Relaxed structures: P213 ZrOS(110) on P-4m2 InGaAs2(112) [zincblende (110)]

1 cell of ZrOS(110) on 1 of InGaAs2(112), with [001] along [1-10]; the film is strained by +3.1% and +2.3% in the plane and −2.3% along its normal. The learned potential PET-MAD placed the film on the substrate, for up to three pairs of terminations. DFT then relaxed up to 6 Å on each side of the interface, with the rest of the substrate held and the rest of the film rigid, and the same atoms of each slab alone.

The interface (22 As, 11 Ga, 11 In, 20 O, 20 S and 20 Zr atoms), relaxed in r2SCAN+rVV10:
104
Lattice="5.8388 0 0 0 8.3214 0 0 0 56" pbc="T T F"
As 4.31 1.678 7.182
As 4.081 6.077 7.343
In 5.426 3.92 7.922
Ga 5.42 8.002 7.987
In 2.943 1.801 9.457
Ga 2.927 5.968 9.533
As 1.466 7.96 9.523
As 1.476 3.971 9.692
As 4.37 5.916 11.574
As 4.333 1.921 11.716
Ga 5.822 3.903 11.687
In 5.821 8.094 11.693
Ga 2.919 1.857 13.747
As 1.46 3.852 13.663
In 2.919 6.018 13.747
As 1.46 8.183 13.831
As 4.379 1.804 15.743
In 0 3.969 15.827
Ga 0 8.13 15.827
As 4.379 6.135 15.911
As 1.46 8.077 17.823
In 2.919 1.921 17.907
Ga 2.919 6.082 17.907
As 1.46 4.086 17.991
As 4.379 6.028 19.903
Ga 0 4.033 19.987
In 0 8.194 19.987
As 4.379 2.038 20.071
As 1.46 3.98 21.983
Ga 2.919 1.985 22.067
In 2.919 6.145 22.067
As 1.46 8.311 22.151
As 4.363 1.913 24.082
In 5.825 4.069 24.138
Ga 0.015 8.268 24.142
As 4.401 6.264 24.217
Ga 2.89 6.212 26.167
As 1.434 8.207 26.154
In 2.981 2 26.311
As 1.515 4.177 26.257
Ga 5.798 4.256 28.131
As 4.205 6.077 28.211
In 5.709 8.208 28.294
As 4.462 2.224 28.512
S 2.086 0.119 29.778
S 1.218 4.707 30.201
Zr 2.68 2.644 30.64
O 5.043 7.591 30.612
Zr 3.545 6.288 30.962
O 4.03 4.189 31.114
O 0.944 2.068 31.637
Zr 0.563 8.298 31.86
S 4.034 1.454 32.433
Zr 5.571 3.598 32.367
O 2.175 7.006 32.382
S 5.013 6.19 33.106
S 2.095 4.149 33.679
S 1.168 0.653 34.398
O 5.102 3.353 34.378
Zr 2.667 6.831 34.394
Zr 3.51 2.063 34.954
O 3.977 0.008 35.124
O 1.058 6.216 35.59
Zr 0.593 4.155 35.777
O 2.171 2.855 36.344
S 4.082 5.568 36.328
Zr 5.59 7.708 36.302
S 5.016 2.074 37.001
S 2.096 8.313 37.651
Zr 2.667 2.678 38.35
S 1.161 4.816 38.325
O 5.09 7.531 38.306
Zr 3.514 6.229 38.875
O 3.977 4.169 39.066
O 1.058 2.055 39.532
Zr 0.593 8.316 39.719
Zr 5.59 3.547 40.244
S 4.082 1.407 40.269
O 2.171 7.016 40.286
S 5.016 6.234 40.943
S 2.096 4.152 41.593
O 5.09 3.371 42.248
S 1.161 0.655 42.267
Zr 2.667 6.839 42.291
Zr 3.514 2.068 42.816
O 3.977 0.008 43.008
O 1.058 6.216 43.474
Zr 0.593 4.155 43.661
O 2.177 2.836 44.215
S 4.072 5.584 44.221
Zr 5.572 7.684 44.185
S 5.044 2.068 44.927
S 2.091 0.01 45.482
Zr 2.661 2.577 46.225
S 1.173 4.774 46.163
O 5.097 7.51 46.224
O 3.846 4.154 46.855
Zr 3.467 6.292 46.888
Zr 0.633 8.294 47.542
O 1.205 2.056 47.574
Zr 5.493 3.567 47.806
O 2.118 7.122 48.091
S 4.247 1.484 48.351
S 5.124 5.878 48.85

The strained slab of P213 ZrOS(110) alone (20 O, 20 S and 20 Zr atoms), relaxed in r2SCAN+rVV10:
60
Lattice="5.8388 0 0 0 8.3214 0 0 0 33.6" pbc="T T F"
S 2.2 0.359 7.269
S 1.307 4.751 7.773
O 5.029 7.423 8.009
Zr 2.543 2.652 8.297
O 4.098 4.181 8.541
Zr 3.531 6.257 8.553
Zr 0.527 8.257 9.203
O 0.916 2.079 9.258
S 4.082 1.452 9.937
Zr 5.562 3.661 9.874
O 2.172 7.038 9.877
S 5.005 6.219 10.624
S 2.123 4.163 11.18
S 1.156 0.643 11.875
O 5.101 3.383 11.889
Zr 2.65 6.861 11.907
Zr 3.515 2.064 12.455
O 3.976 0.015 12.629
O 1.057 6.222 13.095
Zr 0.592 4.162 13.282
O 2.17 2.861 13.849
S 4.081 5.574 13.832
Zr 5.589 7.714 13.807
S 5.015 2.08 14.506
S 2.095 8.319 15.156
S 1.159 4.822 15.83
O 5.089 7.538 15.811
Zr 2.666 2.685 15.854
Zr 3.512 6.236 16.38
O 3.976 4.175 16.571
O 1.057 2.062 17.037
Zr 0.592 0.001 17.224
Zr 5.589 3.553 17.749
S 4.081 1.413 17.774
O 2.17 7.022 17.791
S 5.015 6.241 18.448
S 2.095 4.159 19.098
S 1.159 0.661 19.772
O 5.089 3.377 19.753
Zr 2.666 6.845 19.796
Zr 3.512 2.075 20.321
O 3.976 0.015 20.512
O 1.057 6.222 20.979
Zr 0.592 4.162 21.166
O 2.176 2.842 21.72
S 4.071 5.59 21.726
Zr 5.571 7.69 21.69
S 5.042 2.074 22.432
S 2.089 0.017 22.986
Zr 2.66 2.584 23.73
S 1.172 4.78 23.668
O 5.096 7.517 23.728
O 3.845 4.161 24.36
Zr 3.466 6.298 24.392
Zr 0.632 8.3 25.047
O 1.204 2.062 25.079
Zr 5.492 3.573 25.311
O 2.116 7.129 25.596
S 4.246 1.49 25.855
S 5.123 5.884 26.355
